Relaxed structures from a DFT study of an uncharged 180° domain wall in a CuInP2S6-type monolayer of CuInP2Se6; at +4% biaxial strain, started between two rows of mobile ions

They can include metastable forms, forms that only their symmetry keeps from distorting, and reference structures, such as a clean host or a free molecule. Many lattices were held, and may come from another functional.

A free-standing sheet (1 Cu, 1 In, 2 P and 6 Se atoms), relaxed in r2SCAN+rVV10:
10
Lattice="5.7783 -3.3361 0 5.7783 3.3361 0 0 0 18" pbc="T T F"
Se 5.769 -1.223 7.274
Se 1.833 -1.049 7.272
Se 3.952 2.272 7.274
P 0 0 7.85
In 7.704 0.001 8.784
P 0 0 10.091
Cu 3.853 0 10.313
Se 7.594 -2.178 10.735
Se 9.646 0.993 10.735
Se 5.875 1.185 10.734

A free-standing sheet (2 Cu, 2 In, 4 P and 12 Se atoms), relaxed in r2SCAN+rVV10:
20
Lattice="5.7783 -3.3361 0 11.5566 6.6722 0 0 0 18" pbc="T T F"
Se 15.485 2.39 7.104
Se 13.345 5.573 7.146
Se 5.881 -1.111 7.222
Se 11.6 2.033 7.311
Se 9.644 -0.998 7.37
Se 7.601 2.159 7.374
Cu 3.829 -0.004 7.638
P 5.732 -3.282 7.796
P 5.83 3.281 7.961
In 13.537 3.287 8.868
In 7.634 0.022 9.132
P 17.261 3.353 10.039
P 5.848 3.323 10.204
Cu 9.639 3.314 10.362
Se 15.404 4.326 10.626
Se 11.649 4.517 10.63
Se 7.517 -2.282 10.689
Se 13.432 1.201 10.778
Se 9.71 0.999 10.854
Se 5.884 1.261 10.896

A free-standing sheet (2 Cu, 2 In, 4 P and 12 Se atoms), relaxed in r2SCAN+rVV10:
20
Lattice="5.7783 -3.3361 0 11.5566 6.6722 0 0 0 18" pbc="T T F"
Se 5.769 -1.223 7.269
Se 1.834 -1.048 7.269
Se 11.547 2.113 7.269
Se 3.953 2.272 7.269
Se 7.612 2.288 7.269
Se 9.732 5.608 7.269
P 0 0 7.847
P 5.778 3.336 7.847
In 7.704 0 8.78
In 13.483 3.336 8.78
P 0 0 10.087
P 5.778 3.336 10.087
Cu 3.852 0 10.313
Cu 9.63 3.336 10.313
Se 7.593 -2.177 10.731
Se 9.645 0.992 10.731
Se 5.875 1.185 10.731
Se 13.372 1.159 10.731
Se 15.424 4.328 10.731
Se 11.653 4.521 10.731

A free-standing sheet (4 Cu, 4 In, 8 P and 24 Se atoms), relaxed in r2SCAN+rVV10:
40
Lattice="5.7783 -3.3361 0 23.1132 13.3444 0 0 0 18" pbc="T T F"
Se 21.295 5.791 7.039
Se 19.149 8.957 7.135
Se 17.431 5.421 7.219
Se 9.769 5.609 7.212
Se 13.423 5.565 7.238
Se 5.837 -1.177 7.293
Se 11.561 1.988 7.27
Se 23.243 8.951 7.278
Se 26.948 9.065 7.289
Se 24.884 12.192 7.307
Se 9.613 -1.043 7.434
Se 7.558 2.105 7.375
Cu 21.181 10.062 7.629
Cu 3.813 -0.039 7.754
P 11.602 6.644 7.813
P 23.089 6.76 7.789
P 28.858 10.024 7.945
P 5.804 3.255 7.971
In 13.508 3.293 8.754
In 19.327 6.618 8.814
In 7.624 0.03 9.186
In 24.989 10.009 9.246
P 23.03 6.655 10.029
P 11.587 6.652 10.055
P 5.731 -3.311 10.187
P 5.866 3.359 10.211
Cu 15.394 6.618 10.246
Cu 9.68 3.358 10.371
Se 21.158 7.598 10.625
Se 17.403 7.804 10.567
Se 13.465 1.252 10.722
Se 15.451 4.294 10.693
Se 11.711 4.517 10.711
Se 19.175 4.466 10.707
Se 24.833 7.67 10.73
Se 7.536 -2.211 10.781
Se 27 11.071 10.762
Se 23.086 11.264 10.788
Se 9.739 1.046 10.865
Se 5.925 1.321 10.961

A free-standing sheet (4 Cu, 4 In, 8 P and 24 Se atoms), relaxed in r2SCAN+rVV10:
40
Lattice="5.7783 -3.3361 0 23.1132 13.3444 0 0 0 18" pbc="T T F"
Se 5.769 -1.223 7.269
Se 1.834 -1.048 7.269
Se 11.547 2.113 7.269
Se 3.953 2.272 7.269
Se 7.612 2.288 7.269
Se 17.326 5.449 7.269
Se 9.732 5.608 7.269
Se 13.391 5.624 7.269
Se 23.104 8.785 7.269
Se 15.51 8.944 7.269
Se 19.169 8.96 7.269
Se 21.288 12.28 7.269
P 0 0 7.847
P 5.778 3.336 7.847
P 11.557 6.672 7.847
P 17.335 10.008 7.847
In 7.704 0 8.78
In 13.483 3.336 8.78
In 19.261 6.672 8.78
In 25.039 10.008 8.78
P 0 0 10.087
P 5.778 3.336 10.087
P 11.557 6.672 10.087
P 17.335 10.008 10.087
Cu 3.852 0 10.313
Cu 9.63 3.336 10.313
Cu 15.409 6.672 10.313
Cu 21.187 10.008 10.313
Se 7.593 -2.177 10.731
Se 9.645 0.992 10.731
Se 5.875 1.185 10.731
Se 13.372 1.159 10.731
Se 15.424 4.328 10.731
Se 11.653 4.521 10.731
Se 19.15 4.495 10.731
Se 21.202 7.665 10.731
Se 24.928 7.831 10.731
Se 17.431 7.857 10.731
Se 26.98 11.001 10.731
Se 23.209 11.193 10.731

A free-standing sheet (1 Cu, 1 In, 2 P and 6 Se atoms), relaxed in PBEsol:
10
Lattice="5.734 -3.3105 0 5.734 3.3105 0 0 0 18" pbc="T T F"
Se 5.68 -1.188 7.279
Se 1.863 -1.015 7.277
Se 3.923 2.204 7.278
P 0 0 7.845
In 7.645 0.001 8.766
P 0.001 0 10.087
Cu 3.823 0 10.313
Se 7.552 -2.137 10.729
Se 9.543 0.986 10.729
Se 5.843 1.15 10.729

A free-standing sheet (2 Cu, 2 In, 4 P and 12 Se atoms), relaxed in PBEsol:
20
Lattice="5.734 -3.3105 0 11.4681 6.6211 0 0 0 18" pbc="T T F"
Se 15.352 2.373 7.073
Se 13.259 5.513 7.122
Se 5.856 -1.069 7.22
Se 11.483 2.032 7.317
Se 9.543 -0.996 7.375
Se 7.562 2.131 7.388
Cu 3.801 -0.01 7.629
P 5.692 -3.251 7.783
P 5.78 3.25 7.971
In 13.432 3.261 8.842
In 7.576 0.02 9.158
P 17.127 3.32 10.029
P 5.807 3.304 10.217
Cu 9.559 3.286 10.371
Se 15.266 4.304 10.612
Se 11.568 4.456 10.625
Se 7.487 -2.282 10.683
Se 13.348 1.226 10.78
Se 9.613 0.997 10.878
Se 5.848 1.239 10.927

A free-standing sheet (2 Cu, 2 In, 4 P and 12 Se atoms), relaxed in PBEsol:
20
Lattice="5.734 -3.3105 0 11.4681 6.6211 0 0 0 18" pbc="T T F"
Se 5.682 -1.189 7.275
Se 1.864 -1.015 7.275
Se 11.416 2.122 7.275
Se 3.923 2.204 7.275
Se 7.598 2.295 7.275
Se 9.657 5.515 7.275
P 0 0 7.841
P 5.734 3.311 7.841
In 7.645 0 8.763
In 13.379 3.311 8.763
P 0 0 10.083
P 5.734 3.311 10.083
Cu 3.823 0 10.31
Cu 9.557 3.311 10.31
Se 7.551 -2.136 10.725
Se 9.542 0.986 10.725
Se 5.843 1.15 10.725
Se 13.285 1.175 10.725
Se 15.276 4.297 10.725
Se 11.577 4.46 10.725

A free-standing sheet (4 Cu, 4 In, 8 P and 24 Se atoms), relaxed in PBEsol:
40
Lattice="5.734 -3.3105 0 22.9361 13.2422 0 0 0 18" pbc="T T F"
Se 21.107 5.758 6.995
Se 19.014 8.879 7.098
Se 17.273 5.379 7.198
Se 9.706 5.498 7.22
Se 5.818 -1.134 7.303
Se 11.431 1.993 7.302
Se 13.379 5.538 7.253
Se 23.074 8.923 7.267
Se 26.708 9.014 7.282
Se 24.705 12.071 7.314
Se 7.515 2.076 7.393
Se 9.514 -1.046 7.458
Cu 21.012 10.002 7.599
Cu 3.786 -0.054 7.762
P 11.524 6.578 7.81
P 22.909 6.721 7.76
P 5.699 -3.289 7.946
P 5.756 3.224 7.997
In 13.416 3.257 8.733
In 19.172 6.571 8.778
In 7.573 0.026 9.222
In 24.783 9.936 9.267
P 22.85 6.597 10.003
P 11.504 6.602 10.054
P 5.834 3.337 10.24
Cu 15.263 6.562 10.238
P 28.605 9.958 10.19
Cu 9.624 3.335 10.401
Se 17.273 7.716 10.542
Se 20.977 7.547 10.607
Se 3.84 -2.197 10.747
Se 13.393 1.27 10.733
Se 15.304 4.257 10.686
Se 11.654 4.463 10.718
Se 19.045 4.471 10.697
Se 18.946 10.896 10.698
Se 7.49 -2.215 10.802
Se 22.844 11.154 10.78
Se 9.65 1.043 10.902
Se 5.901 1.295 11.005

A free-standing sheet (4 Cu, 4 In, 8 P and 24 Se atoms), relaxed in PBEsol:
40
Lattice="5.734 -3.3105 0 22.9361 13.2422 0 0 0 18" pbc="T T F"
Se 5.682 -1.189 7.275
Se 1.864 -1.015 7.275
Se 11.416 2.122 7.275
Se 3.923 2.204 7.275
Se 7.598 2.295 7.275
Se 17.15 5.432 7.275
Se 9.657 5.515 7.275
Se 13.332 5.606 7.275
Se 22.884 8.743 7.275
Se 15.391 8.825 7.275
Se 19.066 8.916 7.275
Se 21.125 12.136 7.275
P 0 0 7.841
P 5.734 3.311 7.841
P 11.468 6.621 7.841
P 17.202 9.932 7.841
In 7.645 0 8.763
In 13.379 3.311 8.763
In 19.113 6.621 8.763
In 24.847 9.932 8.763
P 0 0 10.083
P 5.734 3.311 10.083
P 11.468 6.621 10.083
P 17.202 9.932 10.083
Cu 3.823 0 10.31
Cu 9.557 3.311 10.31
Cu 15.291 6.621 10.31
Cu 21.025 9.932 10.31
Se 7.551 -2.136 10.725
Se 9.542 0.986 10.725
Se 5.843 1.15 10.725
Se 13.285 1.175 10.725
Se 15.276 4.297 10.725
Se 11.577 4.46 10.725
Se 19.019 4.485 10.725
Se 21.01 7.607 10.725
Se 17.311 7.771 10.725
Se 24.753 7.796 10.725
Se 26.745 10.918 10.725
Se 23.045 11.081 10.725

A free-standing sheet (1 Cu, 1 In, 2 P and 6 Se atoms), relaxed in LDA:
10
Lattice="5.677 -3.2776 0 5.677 3.2776 0 0 0 18" pbc="T T F"
Se 5.575 -1.158 7.303
Se 1.885 -0.972 7.301
Se 3.892 2.13 7.302
P 0 0 7.848
In 7.569 0.001 8.744
P 0 0 10.078
Cu 3.785 0 10.307
Se 7.486 -2.1 10.705
Se 9.43 0.977 10.705
Se 5.794 1.122 10.705

A free-standing sheet (2 Cu, 2 In, 4 P and 12 Se atoms), relaxed in LDA:
20
Lattice="5.677 -3.2776 0 11.3541 6.5553 0 0 0 18" pbc="T T F"
Se 15.193 2.305 7.116
Se 13.14 5.441 7.137
Se 5.797 -1.059 7.226
Se 9.443 -0.992 7.374
Se 11.333 2.046 7.352
Se 7.522 2.143 7.412
Cu 3.766 -0.013 7.635
P 5.638 -3.232 7.795
P 5.721 3.23 7.972
In 13.296 3.232 8.856
In 7.505 0.02 9.144
P 16.968 3.292 10.028
P 5.736 3.266 10.205
Cu 9.46 3.255 10.365
Se 1.782 1.005 10.648
Se 15.126 4.308 10.588
Se 11.45 4.405 10.626
Se 13.215 1.213 10.774
Se 9.496 0.99 10.863
Se 5.754 1.199 10.884

A free-standing sheet (2 Cu, 2 In, 4 P and 12 Se atoms), relaxed in LDA:
20
Lattice="5.677 -3.2776 0 11.3541 6.5553 0 0 0 18" pbc="T T F"
Se 5.577 -1.158 7.299
Se 1.886 -0.973 7.299
Se 3.892 2.131 7.299
Se 11.254 2.119 7.299
Se 7.563 2.305 7.299
Se 9.569 5.409 7.299
P 0 0 7.844
P 5.677 3.278 7.844
In 7.569 0 8.742
In 13.246 3.278 8.742
P 0 0 10.074
P 5.677 3.278 10.074
Cu 3.785 0 10.302
Cu 9.462 3.278 10.302
Se 7.486 -2.099 10.701
Se 9.429 0.977 10.701
Se 5.794 1.122 10.701
Se 13.163 1.179 10.701
Se 15.106 4.255 10.701
Se 11.471 4.4 10.701

A free-standing sheet (4 Cu, 4 In, 8 P and 24 Se atoms), relaxed in LDA:
40
Lattice="5.677 -3.2776 0 22.7081 13.1105 0 0 0 18" pbc="T T F"
Se 20.877 5.65 7.04
Se 18.828 8.773 7.107
Se 17.058 5.328 7.246
Se 5.772 -1.103 7.289
Se 9.633 5.363 7.293
Se 13.311 5.522 7.331
Se 22.835 8.833 7.263
Se 26.423 8.929 7.266
Se 24.469 11.938 7.305
Se 11.271 2.019 7.362
Se 7.48 2.096 7.416
Se 9.419 -1.037 7.455
Cu 20.797 9.908 7.586
Cu 3.751 -0.056 7.752
P 22.673 6.641 7.765
P 5.642 -3.253 7.917
P 11.418 6.501 7.851
P 5.703 3.208 8.004
In 13.295 3.219 8.743
In 18.972 6.514 8.794
In 7.509 0.021 9.206
In 24.525 9.846 9.257
P 22.635 6.543 9.996
P 11.393 6.537 10.083
P 28.307 9.861 10.149
P 5.769 3.29 10.235
Cu 15.107 6.498 10.248
Cu 9.536 3.299 10.414
Se 17.1 7.639 10.545
Se 20.784 7.526 10.585
Se 18.821 10.771 10.638
Se 3.804 -2.1 10.669
Se 13.263 1.249 10.737
Se 15.135 4.217 10.695
Se 11.553 4.404 10.734
Se 18.866 4.447 10.711
Se 22.536 11.024 10.707
Se 7.439 -2.23 10.754
Se 9.537 1.026 10.893
Se 5.809 1.239 10.96

A free-standing sheet (4 Cu, 4 In, 8 P and 24 Se atoms), relaxed in LDA:
40
Lattice="5.677 -3.2776 0 22.7081 13.1105 0 0 0 18" pbc="T T F"
Se 5.577 -1.158 7.299
Se 1.886 -0.973 7.299
Se 3.892 2.131 7.299
Se 11.254 2.119 7.299
Se 7.563 2.305 7.299
Se 9.569 5.409 7.299
Se 16.931 5.397 7.299
Se 13.24 5.583 7.299
Se 15.246 8.686 7.299
Se 22.608 8.675 7.299
Se 18.917 8.86 7.299
Se 20.923 11.964 7.299
P 0 0 7.844
P 5.677 3.278 7.844
P 11.354 6.555 7.844
P 17.031 9.833 7.844
In 7.569 0 8.742
In 13.246 3.278 8.742
In 18.923 6.555 8.742
In 24.6 9.833 8.742
P 0 0 10.074
P 5.677 3.278 10.074
P 11.354 6.555 10.074
P 17.031 9.833 10.074
Cu 3.785 0 10.302
Cu 9.462 3.278 10.302
Cu 15.139 6.555 10.302
Cu 20.816 9.833 10.302
Se 7.486 -2.099 10.701
Se 9.429 0.977 10.701
Se 5.794 1.122 10.701
Se 13.163 1.179 10.701
Se 15.106 4.255 10.701
Se 11.471 4.4 10.701
Se 18.84 4.456 10.701
Se 20.783 7.532 10.701
Se 17.148 7.677 10.701
Se 24.517 7.734 10.701
Se 26.46 10.81 10.701
Se 22.825 10.955 10.701
